Relaxed structures from a DFT study of these cases:
- an O vacancy with added N near the interface of amorphous Al2O3 on amorphous In3GaZn2O8
- an O vacancy near the interface of amorphous Al2O3 on amorphous In3GaZn2O8

They can include metastable forms and reference structures, such as a clean host or a free molecule. Learned potentials proposed many of the starting structures, and made any amorphous part.

A periodic cell (Al52Ga10In30NO157Zn20, charge +3), relaxed in r2SCAN:
270
Lattice="11 0 0 0 11 0 0 0 26.1985" pbc="T T T"
N 9.773 8.643 0.176
O 7.416 9.28 0.215
O 9.832 4.846 0.259
O 10.571 9.579 0.307
In 8.296 3.457 0.397
In 2.64 3.73 0.592
Zn 6.825 0.067 0.687
Zn 3.479 0.245 0.716
O 5.78 7.117 0.721
O 1.208 7.442 0.722
O 6.037 3.146 1.137
Ga 5.87 5.205 1.093
In 3.607 7.359 1.08
O 3.973 5.184 1.421
In 0.087 5.889 1.533
Zn 0.066 2.405 1.596
O 3.099 9.511 1.606
O 3.239 1.965 1.817
Zn 1.169 9.138 1.752
O 9.203 2.353 1.852
In 7.98 8.398 2.014
O 1.083 4.012 2.164
O 5.665 10.97 2.268
O 0.775 0.708 2.396
O 9.37 6.896 2.5
In 5.351 1.964 2.704
O 8.66 10.295 2.705
O 6.69 5.568 2.774
O 4.031 7.297 3.156
Ga 10.309 10.888 3.278
Ga 2.274 1.413 3.354
Zn 4.192 5.017 3.375
In 4.325 9.489 3.397
O 0.2 9.229 3.506
O 0.708 6.465 3.601
O 6.41 8.74 3.608
Zn 8.915 2.458 3.735
Zn 8.399 5.43 3.67
O 7.13 1.785 3.983
O 4.798 3.373 4.031
Ga 10.236 7.578 4.13
O 3.487 0.294 4.195
In 0.872 4.401 4.269
In 7.305 10.624 4.337
O 9.68 4.184 4.382
Zn 2.48 7.075 4.371
O 10.032 1.099 4.618
In 6.277 6.855 4.588
O 1.725 2.487 4.754
O 2.863 5.221 4.776
O 8.483 7.171 4.896
O 2.94 8.761 5.197
Zn 1.128 9.423 5.359
In 6.24 2.942 5.546
O 6.872 4.984 5.606
O 8.675 9.965 5.834
O 6.069 0.12 5.916
O 10.857 7.969 5.871
Zn 4.17 0.537 6.03
O 5.109 6.948 6.28
Zn 1.171 1.581 6.402
O 0.744 4.791 6.401
O 4.428 2.442 6.534
In 2.91 4.037 6.475
In 9.525 4.205 6.522
In 9.433 0.713 6.636
O 8.006 2.68 6.716
O 0.709 10.682 6.805
In 8.867 8.12 6.878
Zn 0.495 6.553 7.103
O 10.54 2.412 7.209
In 3.866 8.306 7.151
Zn 5.895 5.44 7.27
O 9.511 6.057 7.571
O 4.162 10.344 7.655
O 2.106 2.559 7.803
O 1.819 7.815 7.833
In 6.463 10.615 7.929
O 7.124 8.54 7.959
O 4.143 4.713 8.087
Ga 0.856 9.462 8.22
O 8.394 0.462 8.441
In 4.038 2.439 8.671
O 10.153 8.888 8.682
In 7.707 2.661 8.837
O 5.933 1.565 8.859
O 6.806 4.75 8.878
In 0.385 2.899 9.136
O 4.359 8.02 9.248
Zn 8.611 5.5 9.26
O 9.411 3.714 9.644
Zn 2.289 7.52 9.822
O 1.808 9.619 9.794
In 6.546 8.099 9.912
In 3.977 10.089 9.873
O 10.909 1.036 9.963
O 3.323 1.062 10.101
In 4.808 5.179 10.064
O 6.134 10.154 10.124
In 9.15 0.056 10.335
Ga 10.152 7.966 10.32
O 1.833 3.689 10.366
O 8.506 7.102 10.371
O 0.551 6.854 10.582
Zn 1.523 0.352 10.675
O 4.655 3.214 10.66
Zn 5.888 1.548 10.897
O 7.891 1.666 10.91
O 3.204 6.294 11.054
O 5.992 6.48 11.165
Ga 3.023 2.691 11.532
O 9.827 9.447 11.484
In 1.435 5.268 11.806
In 9.075 3.01 11.934
O 3.711 9.549 11.997
Zn 7.836 6.437 12.156
O 2.006 1.292 12.279
In 4.456 7.482 12.305
O 10.766 4.027 12.365
O 7.848 4.582 12.59
O 5.244 1.24 12.683
O 6.216 8.582 12.68
O 2.905 4.035 12.809
Zn 5.469 10.352 12.838
O 9.959 1.374 13.198
Ga 9.908 8.972 13.295
O 8.68 7.586 13.499
Ga 0.769 1.469 13.572
O 0.621 8.426 13.7
In 2.44 9.533 13.652
O 0.906 5.693 13.967
O 3.372 7.598 14.014
Al 10.897 4.292 14.089
Ga 5.862 2.094 14.167
O 5.639 3.932 14.276
Al 7.473 4.278 14.292
O 7.69 2.459 14.38
Zn 3.792 4.508 14.356
O 1.292 0.02 14.583
In 7.109 8.537 14.579
O 0.846 2.933 14.678
O 6.344 10.497 14.665
O 9.4 9.968 14.796
Al 0.754 7.124 14.905
O 9.39 4.579 14.964
In 9.113 1.119 15.177
O 7.236 5.777 15.345
O 3.042 9.462 15.741
O 10.207 7.311 15.815
O 5.23 1.631 15.903
O 4.024 5.827 15.895
Al 8.945 6.049 15.911
Al 3.611 7.7 15.853
O 5.591 7.752 15.957
O 2.967 3.59 16.239
O 1.895 6.94 16.21
Al 6.131 0.129 16.274
Al 9.765 9.009 16.285
Al 1.789 10.61 16.275
Al 1.164 2.726 16.422
Al 5.737 5.925 16.393
O 8.076 8.513 16.616
O 10.333 2.159 16.667
Al 2.371 5.264 16.695
O 7.813 0.476 16.775
O 1.961 1.243 16.905
Al 4.525 2.95 16.904
O 0.259 9.797 16.948
O 0.619 4.373 17.062
O 5.713 4.26 17.233
Al 9.741 3.668 17.418
O 5.489 9.929 17.399
O 8.869 5.255 17.499
Al 6.524 8.352 17.479
O 8.017 2.985 17.841
O 3.833 7.822 17.88
O 6.609 6.485 17.983
Al 7.252 4.566 18.113
O 2.569 10.37 18.224
Al 7.916 1.321 18.319
Al 4.053 9.491 18.306
O 4.166 2.119 18.402
O 2.523 5.379 18.462
Al 2.498 1.261 18.7
Al 0.825 9.724 18.677
O 1.424 2.712 18.918
Al 1.056 4.485 19.05
Al 2.691 7.037 18.97
O 6.459 0.732 19.154
O 10.149 3.62 19.242
O 1.331 8.106 19.172
O 6.81 8.651 19.239
O 10.168 9.198 19.324
O 9.319 1.002 19.367
O 0.006 5.861 19.456
O 0.775 0.337 19.571
Al 10.864 1.989 19.568
Al 7.22 6.937 19.686
Al 5.035 1.681 19.897
O 7.513 4.851 19.891
Al 10.689 7.549 19.927
Al 9.416 5.187 20.021
O 8.922 6.953 20.098
O 4.515 9.477 20.121
Al 6.38 10.129 20.234
Al 9.489 10.482 20.27
O 3.326 1.035 20.396
O 3.39 6.875 20.59
O 5.812 2.986 20.939
O 5.925 6.515 20.865
O 7.965 10.309 21.044
O 1.736 4.561 21.105
Al 4.823 7.905 21.224
O 0.392 2.071 21.31
Al 6.129 4.773 21.294
Al 0.961 0.35 21.429
O 5.545 0.476 21.352
Al 3.796 10.638 21.427
O 0.308 7.437 21.622
O 2.098 9.971 21.561
O 10.433 10.526 21.746
O 9.748 4.909 21.801
Al 2.943 5.664 21.778
O 6.143 8.902 21.986
Al 6.428 1.787 22.198
Al 1.319 3.233 22.199
O 4.392 4.792 22.359
Al 1.712 8.359 22.413
O 8.145 2.145 22.507
Al 0.184 5.852 22.594
O 3.63 8.291 22.577
Al 7.578 9.644 22.614
Al 8.757 3.815 22.777
O 7.226 4.781 22.78
O 2.763 2.543 23.063
O 1.951 6.416 23.118
O 1.038 0.644 23.338
O 3.983 10.982 23.261
O 0.502 4.17 23.42
Al 10.529 10.075 23.429
Al 4.188 3.478 23.527
O 9.015 9.025 23.467
O 7.057 0.085 23.613
O 5.623 2.43 23.66
Al 2.689 0.93 23.877
O 0.779 8.898 23.874
Al 4.282 7.917 24.123
Al 8.434 1.435 24.195
Al 6.884 5.697 24.245
O 5.561 6.776 24.212
O 10.664 6.495 24.297
Al 5.405 10.827 24.311
O 9.229 3.306 24.428
O 9.878 0.42 24.55
Al 9.464 7.748 24.615
O 7.914 7.003 24.909
O 5.305 9.171 24.86
Al 0.481 1.051 25.044
Al 1.448 6.797 25.015
Al 10.877 4.178 25.107
O 4.093 3.439 25.298
O 3.085 7.462 25.269
O 2.156 0.623 25.524
Al 5.703 2.556 25.594
O 6.707 4.584 25.598
Al 6.49 7.987 25.551
O 7.452 1.708 25.672
O 5.081 0.786 25.772
O 0.453 2.597 25.842
O 1.381 5.116 25.75

A periodic cell (Al52Ga10In30NO157Zn20, charge +3), relaxed in r2SCAN:
270
Lattice="11 0 0 0 11 0 0 0 26.1985" pbc="T T T"
O 0.392 7.551 0.116
In 8.363 3.404 0.248
O 7.724 9.488 0.361
In 2.72 3.661 0.641
Zn 3.548 0.311 0.719
O 5.996 7.47 0.865
Zn 8.209 0.216 1.034
O 6.062 3.101 1.048
In 3.89 7.503 1.089
Ga 5.941 5.1 1.158
O 4.063 5.269 1.352
O 9.461 4.513 1.538
In 0.128 5.698 1.454
Zn 10.945 2.417 1.601
O 9.047 1.839 1.652
O 3.135 9.608 1.651
Zn 1.238 10.005 1.888
O 3.319 1.932 1.952
In 7.606 8.373 2.228
O 1.173 3.824 2.25
O 9.336 7.219 2.39
O 0.714 0.804 2.568
In 5.442 1.966 2.685
O 6.68 5.652 2.802
O 8.615 10.286 2.823
O 5.577 10.908 2.81
Zn 8.587 5.407 3.068
O 3.894 7.315 3.111
Zn 4.197 5.11 3.395
O 0.652 6.463 3.396
Ga 2.261 1.525 3.481
O 0.251 9.346 3.522
Zn 8.928 2.512 3.58
In 4.205 9.469 3.595
Ga 10.213 10.899 3.569
O 6.312 8.636 3.896
O 7.189 1.854 3.967
O 4.903 3.455 3.977
Ga 10.245 7.662 4.034
O 9.608 4.221 4.306
In 0.783 4.411 4.287
Zn 2.366 7.05 4.332
O 3.058 0.152 4.443
In 7.132 10.669 4.396
O 10.026 1.286 4.694
O 2.804 5.222 4.728
In 6.528 6.695 4.797
O 1.72 2.582 4.876
O 8.587 7.192 4.928
O 2.965 8.63 5.256
Zn 1.247 9.534 5.354
In 6.186 2.837 5.591
O 7.018 4.865 5.814
O 10.938 8.013 5.776
O 8.703 10.086 5.76
O 6.042 0.378 6.009
Zn 4.061 0.532 6.107
O 5.104 6.782 6.292
In 9.227 4.33 6.405
O 0.703 4.856 6.369
Zn 1.047 1.634 6.46
O 4.314 2.469 6.522
In 2.803 4.066 6.479
In 9.291 0.871 6.675
O 7.911 2.618 6.806
In 8.923 8.226 6.842
O 0.739 10.709 6.829
Zn 0.439 6.589 7.077
O 10.431 2.566 7.222
In 3.887 8.177 7.17
Zn 5.843 5.331 7.36
O 9.462 6.102 7.572
O 4.177 10.243 7.635
O 2.019 2.601 7.854
O 1.805 7.793 7.858
O 7.118 8.588 7.877
In 6.421 10.656 7.983
O 4.07 4.689 8.126
Ga 0.864 9.466 8.205
O 8.363 0.455 8.513
O 10.161 8.864 8.642
In 3.965 2.455 8.677
O 5.875 1.593 8.904
In 7.662 2.681 8.927
O 6.776 4.733 8.961
In 0.3 2.981 9.142
O 4.373 7.938 9.242
Zn 8.6 5.513 9.261
O 9.352 3.745 9.766
Zn 2.2 7.498 9.838
In 6.534 8.066 9.832
O 1.776 9.605 9.809
In 3.945 10.035 9.857
O 10.875 1.088 9.964
O 3.315 1.012 10.053
In 4.716 5.199 10.094
O 6.094 10.107 10.123
Ga 10.106 7.989 10.302
In 9.133 0.12 10.42
O 1.741 3.746 10.41
O 8.46 7.125 10.363
Zn 1.51 0.398 10.614
O 0.474 6.857 10.628
O 4.563 3.227 10.685
Zn 5.792 1.57 10.919
O 7.827 1.692 10.976
O 3.135 6.319 11.081
O 5.966 6.471 11.158
O 9.808 9.457 11.485
Ga 2.936 2.761 11.554
In 1.359 5.304 11.881
In 9.047 3.038 11.985
O 3.714 9.523 11.979
O 1.983 1.322 12.246
Zn 7.791 6.454 12.161
In 4.46 7.472 12.302
O 10.734 4.028 12.485
O 5.223 1.215 12.708
O 7.866 4.622 12.688
O 6.215 8.562 12.701
O 2.863 4.081 12.84
Zn 5.473 10.332 12.821
O 9.947 1.349 13.19
Ga 9.902 8.95 13.289
O 8.678 7.57 13.506
Ga 0.763 1.458 13.562
In 2.422 9.477 13.601
O 0.603 8.373 13.696
O 3.355 7.55 13.994
O 0.905 5.654 14.069
Ga 5.868 2.047 14.187
Al 10.904 4.249 14.213
O 5.627 3.889 14.304
O 7.697 2.441 14.398
Al 7.438 4.25 14.352
Zn 3.795 4.49 14.366
O 1.273 10.966 14.512
In 7.12 8.543 14.581
O 0.849 2.865 14.734
O 6.358 10.505 14.658
O 9.383 9.944 14.793
Al 0.743 7.117 14.946
In 9.135 1.101 15.186
O 9.425 4.494 15.178
O 7.244 5.728 15.407
O 3.068 9.446 15.676
Al 3.624 7.689 15.824
O 5.246 1.613 15.931
O 4.02 5.813 15.881
O 10.201 7.291 15.851
O 5.601 7.729 15.937
Al 8.93 6.048 16
O 1.908 6.961 16.232
Al 1.804 10.572 16.192
Al 6.146 0.112 16.275
O 2.974 3.569 16.253
Al 9.755 8.993 16.282
Al 5.72 5.905 16.415
Al 1.194 2.683 16.499
O 8.076 8.467 16.613
O 10.353 2.105 16.716
Al 2.355 5.25 16.654
O 7.829 0.445 16.777
O 2.035 1.177 16.825
Al 4.519 2.926 16.922
O 0.281 9.766 16.879
O 0.618 4.386 17.01
Al 9.742 3.687 17.321
O 5.689 4.245 17.267
O 5.509 9.909 17.391
Al 6.522 8.327 17.472
O 8.869 5.277 17.601
O 8.014 2.982 17.788
O 3.861 7.816 17.84
O 6.583 6.474 17.991
Al 7.238 4.542 18.133
O 2.591 10.314 18.194
Al 7.915 1.325 18.301
Al 4.082 9.471 18.305
O 4.158 2.072 18.416
O 2.533 5.367 18.413
Al 2.504 1.185 18.636
Al 0.827 9.676 18.594
O 1.411 2.654 18.728
Al 2.684 7.032 18.882
Al 1.079 4.453 19.022
O 1.309 8.07 19.122
O 6.46 0.725 19.155
O 10.175 3.591 19.183
O 6.829 8.643 19.227
O 10.145 9.176 19.234
O 9.315 0.987 19.341
O 0.789 0.297 19.442
Al 10.867 1.952 19.466
O 0.031 5.828 19.474
Al 7.215 6.921 19.68
Al 5.027 1.654 19.91
O 7.492 4.821 19.907
Al 10.657 7.525 19.88
Al 9.421 5.136 19.972
O 8.915 6.914 20.065
O 4.537 9.478 20.114
Al 6.388 10.119 20.215
Al 9.492 10.456 20.21
O 3.273 0.983 20.411
O 3.404 6.912 20.502
O 1.869 4.396 20.847
O 5.85 2.966 20.915
O 5.926 6.51 20.864
O 7.98 10.323 21.028
O 0.497 1.98 21.214
Al 4.819 7.889 21.215
Al 1.065 0.275 21.262
Al 6.123 4.771 21.299
O 5.54 0.478 21.37
O 2.125 9.867 21.499
Al 3.808 10.598 21.452
Al 2.974 5.578 21.568
O 0.19 7.495 21.585
O 10.502 10.54 21.636
O 9.755 4.817 21.744
O 6.157 8.872 21.935
Al 1.43 3.174 22.026
Al 6.429 1.828 22.188
O 4.403 4.732 22.223
Al 1.762 8.182 22.26
Al 0.197 5.841 22.52
O 3.671 8.258 22.608
Al 7.584 9.584 22.557
O 8.137 2.225 22.662
O 1.956 6.369 22.768
Al 8.713 3.962 22.893
O 7.136 4.857 22.872
O 2.834 2.545 22.961
O 0.685 4.112 23.28
O 9.087 9.06 23.344
Al 10.585 10.165 23.32
O 3.939 10.946 23.293
O 1.071 0.485 23.466
Al 4.204 3.531 23.518
O 5.59 2.4 23.648
O 7.036 10.976 23.599
O 0.804 8.868 23.752
Al 2.699 1.032 23.866
O 10.239 6.236 23.984
Al 8.335 1.165 24.119
Al 4.194 7.838 24.202
Al 6.644 5.798 24.326
Al 9.279 7.607 24.277
Al 5.376 10.771 24.323
O 5.038 6.378 24.424
O 9.836 0.349 24.501
O 9.316 3.782 24.548
O 7.592 7.3 24.624
O 5.374 9.08 24.792
Al 0.068 3.965 24.896
Al 0.534 0.791 25.273
O 4.158 3.462 25.3
Al 1.368 8.802 25.378
O 7.476 1.769 25.514
O 2.94 8.037 25.473
O 2.355 1.138 25.564
Al 5.673 2.381 25.569
Al 6.68 8.376 25.717
O 5.088 0.705 25.776
O 0.121 2.413 25.835
O 6.943 4.904 25.805
N 10.218 7.217 25.902
O 1.145 4.886 25.984
O 0.698 10.2 26.184

A periodic cell (Al52Ga10In30NO157Zn20, charge +2, net moment 1 μB), relaxed in r2SCAN:
270
Lattice="11 0 0 0 11 0 0 0 26.1985" pbc="T T T"
O 9.874 6.327 0.125
O 7.606 9.447 0.192
O 0.283 9.948 0.22
In 8.101 3.476 0.258
In 2.738 3.748 0.694
O 5.593 7.361 0.735
Zn 6.87 0.115 0.816
Zn 3.509 0.305 0.76
O 5.999 3.033 0.982
Ga 5.833 5.529 1.116
In 9.4 9.101 1.148
In 3.502 7.527 1.158
O 1.336 7.687 1.196
O 3.977 5.273 1.433
In 0.365 5.882 1.638
Zn 0.111 2.495 1.656
O 9.434 3.532 1.754
O 3.238 9.682 1.787
O 3.305 2.01 1.898
Zn 1.309 9.726 1.988
O 5.845 0.08 2.447
O 1.203 4.007 2.411
O 9.528 7.439 2.433
O 8.892 10.672 2.478
O 0.828 0.85 2.59
In 5.377 2.118 2.722
O 6.683 5.687 2.772
Zn 8.548 5.846 3.096
O 4.001 7.273 3.219
Ga 2.346 1.577 3.498
Zn 8.893 2.888 3.527
Zn 4.15 5.192 3.458
Ga 10.298 0.101 3.621
O 0.246 9.464 3.649
In 4.311 9.509 3.608
O 0.654 6.526 3.728
O 7.237 2.023 3.832
O 4.824 3.535 4.091
In 7.287 10.767 4.15
O 9.546 4.596 4.21
Ga 10.269 7.768 4.171
O 3.566 0.415 4.284
O 6.178 8.985 4.274
Zn 2.415 7.13 4.412
O 10.036 1.643 4.534
In 0.723 4.426 4.478
In 6.409 6.955 4.656
O 1.821 2.592 4.942
O 2.742 5.288 4.885
O 8.571 7.215 4.97
O 2.978 8.778 5.246
Zn 1.218 9.525 5.419
O 8.982 10.269 5.439
In 6.341 2.951 5.56
O 6.913 5.071 5.701
O 6.398 0.588 5.949
O 10.881 8.139 5.942
Zn 4.348 0.615 6.05
In 9.029 4.95 6.245
O 5.106 6.923 6.295
In 3.108 4.009 6.393
In 9.223 1.129 6.458
O 0.251 4.889 6.464
Zn 1.242 1.608 6.579
O 4.553 2.497 6.593
O 8.125 2.991 6.74
In 8.934 8.472 6.854
O 1.111 10.704 6.888
Zn 0.431 6.638 7.165
In 3.932 8.331 7.164
O 10.638 2.208 7.406
Zn 5.886 5.503 7.351
O 4.341 10.38 7.586
O 9.387 6.47 7.685
O 2.179 2.796 7.819
O 1.839 7.83 7.887
O 7.187 8.771 7.922
In 6.475 10.801 7.979
O 4.186 4.763 8.135
O 8.426 0.573 8.339
Ga 0.954 9.518 8.262
In 4.069 2.539 8.73
O 10.194 9.163 8.786
O 5.999 1.724 8.907
In 7.807 2.798 8.863
O 6.861 4.841 8.918
In 0.395 3.056 9.124
O 4.431 8.092 9.248
Zn 8.659 5.624 9.305
O 9.457 3.874 9.716
Zn 2.302 7.548 9.848
In 6.602 8.197 9.905
O 1.857 9.668 9.864
In 4.01 10.136 9.901
O 3.315 1.084 10.021
In 4.833 5.217 10.107
In 9.278 0.086 10.179
O 6.151 10.245 10.152
O 10.905 1.309 10.269
O 1.85 3.778 10.405
O 8.516 7.236 10.412
Ga 10.177 8.072 10.352
O 0.541 6.912 10.595
Zn 1.541 0.458 10.672
O 4.665 3.255 10.731
Zn 5.99 1.615 10.93
O 7.984 1.686 10.856
O 3.221 6.35 11.062
O 6.042 6.523 11.149
O 9.872 9.535 11.516
Ga 3.018 2.786 11.576
In 9.207 2.975 11.899
In 1.432 5.338 11.863
O 3.758 9.553 12.012
Zn 7.874 6.414 12.157
O 2.107 1.335 12.313
In 4.518 7.498 12.311
O 10.83 4.029 12.432
O 7.949 4.558 12.617
O 5.316 1.243 12.681
O 6.275 8.598 12.66
O 2.923 4.128 12.837
Zn 5.514 10.361 12.829
O 10.006 1.388 13.259
Ga 9.921 8.98 13.298
O 8.711 7.574 13.497
Ga 0.824 1.452 13.581
In 2.452 9.468 13.629
O 0.619 8.385 13.72
O 0.904 5.676 14.027
O 3.396 7.537 13.994
Ga 5.885 2.065 14.197
Al 10.945 4.241 14.165
O 5.672 3.909 14.252
Al 7.508 4.227 14.295
O 7.704 2.421 14.433
Zn 3.837 4.502 14.377
O 1.306 10.957 14.542
In 7.138 8.518 14.578
O 0.918 2.888 14.716
O 6.334 10.457 14.672
O 9.381 9.927 14.815
Al 0.736 7.107 14.951
O 9.444 4.486 15.091
In 9.133 1.074 15.191
O 7.271 5.715 15.361
O 3.061 9.401 15.707
Al 3.627 7.648 15.839
O 5.234 1.584 15.916
O 4.028 5.784 15.897
O 10.197 7.267 15.864
O 5.604 7.695 15.928
Al 8.953 5.995 15.976
O 1.908 6.909 16.224
Al 1.809 10.542 16.234
Al 6.123 0.073 16.283
O 2.989 3.54 16.261
Al 9.744 8.97 16.31
Al 5.746 5.868 16.383
Al 1.21 2.652 16.472
O 8.062 8.459 16.624
O 10.373 2.061 16.667
Al 2.355 5.206 16.677
O 7.809 0.4 16.777
O 2.048 1.158 16.849
Al 4.519 2.886 16.931
O 0.274 9.739 16.898
O 0.626 4.328 17.013
O 5.706 4.198 17.212
Al 9.749 3.603 17.326
O 5.479 9.863 17.396
Al 6.51 8.285 17.479
O 8.866 5.193 17.561
O 8.009 2.909 17.786
O 3.838 7.758 17.858
O 6.585 6.424 17.965
Al 7.231 4.475 18.102
O 2.566 10.277 18.198
Al 7.889 1.256 18.313
Al 4.052 9.417 18.314
O 4.178 2.057 18.433
O 2.514 5.304 18.439
Al 0.805 9.627 18.623
Al 2.519 1.156 18.669
O 1.407 2.587 18.793
Al 2.667 6.97 18.918
Al 1.054 4.38 19.042
O 10.173 3.505 19.13
O 1.292 8.018 19.133
O 6.435 0.652 19.155
O 6.78 8.568 19.242
O 10.103 9.1 19.21
O 9.291 0.907 19.342
O 0.001 5.77 19.436
O 0.752 0.213 19.511
Al 10.851 1.871 19.501
Al 7.174 6.836 19.685
Al 5.035 1.596 19.938
O 7.446 4.768 19.866
Al 9.391 5.039 19.915
Al 10.624 7.457 19.873
O 8.884 6.824 20.057
O 4.48 9.408 20.124
Al 6.329 10.048 20.236
Al 9.433 10.362 20.206
O 3.306 0.929 20.383
O 3.371 6.794 20.531
O 5.874 2.89 20.948
O 1.749 4.331 20.922
O 5.892 6.434 20.89
O 7.921 10.243 21.026
O 0.409 1.886 21.255
Al 6.104 4.684 21.309
Al 4.754 7.802 21.254
Al 0.928 0.177 21.367
O 5.534 0.424 21.391
Al 3.75 10.544 21.439
O 9.803 4.544 21.575
Al 2.89 5.499 21.627
O 0.141 7.443 21.583
O 2.06 9.823 21.558
O 10.394 10.39 21.666
O 6.073 8.826 21.955
Al 1.286 3.097 22.096
Al 6.467 1.768 22.243
O 4.312 4.582 22.207
Al 0.062 5.731 22.425
Al 1.668 8.12 22.381
O 3.572 8.17 22.609
Al 7.509 9.533 22.57
O 8.126 2.229 22.797
O 1.818 6.263 22.813
O 7.101 4.809 22.877
O 2.686 2.404 23.026
Al 8.818 4.16 23.02
O 8.966 8.916 23.324
O 3.884 10.898 23.264
O 0.533 4.001 23.376
Al 10.463 9.979 23.355
O 0.917 0.361 23.452
Al 4.093 3.385 23.498
O 9.665 5.931 23.53
O 6.988 10.951 23.606
O 5.541 2.331 23.685
Al 2.547 0.832 23.871
O 0.681 8.741 23.892
Al 8.321 1.13 24.196
Al 9.098 7.395 24.176
Al 4.058 7.774 24.23
Al 6.485 5.758 24.259
O 4.866 6.268 24.291
Al 5.312 10.674 24.262
O 9.746 0.171 24.561
O 7.413 7.23 24.633
O 9.274 3.631 24.714
O 5.277 9.011 24.78
Al 0.038 3.738 25.027
O 4.011 3.301 25.288
Al 0.411 0.517 25.362
O 2.775 8.003 25.391
O 2.238 0.616 25.564
Al 5.555 2.323 25.565
O 7.456 1.62 25.667
N 10.164 7.5 25.736
Al 1.012 8.326 25.65
O 5.105 0.583 25.789
O 6.787 4.955 25.812
Al 6.513 8.249 25.767
O 0.171 2.179 25.924
O 1.072 4.741 26.068
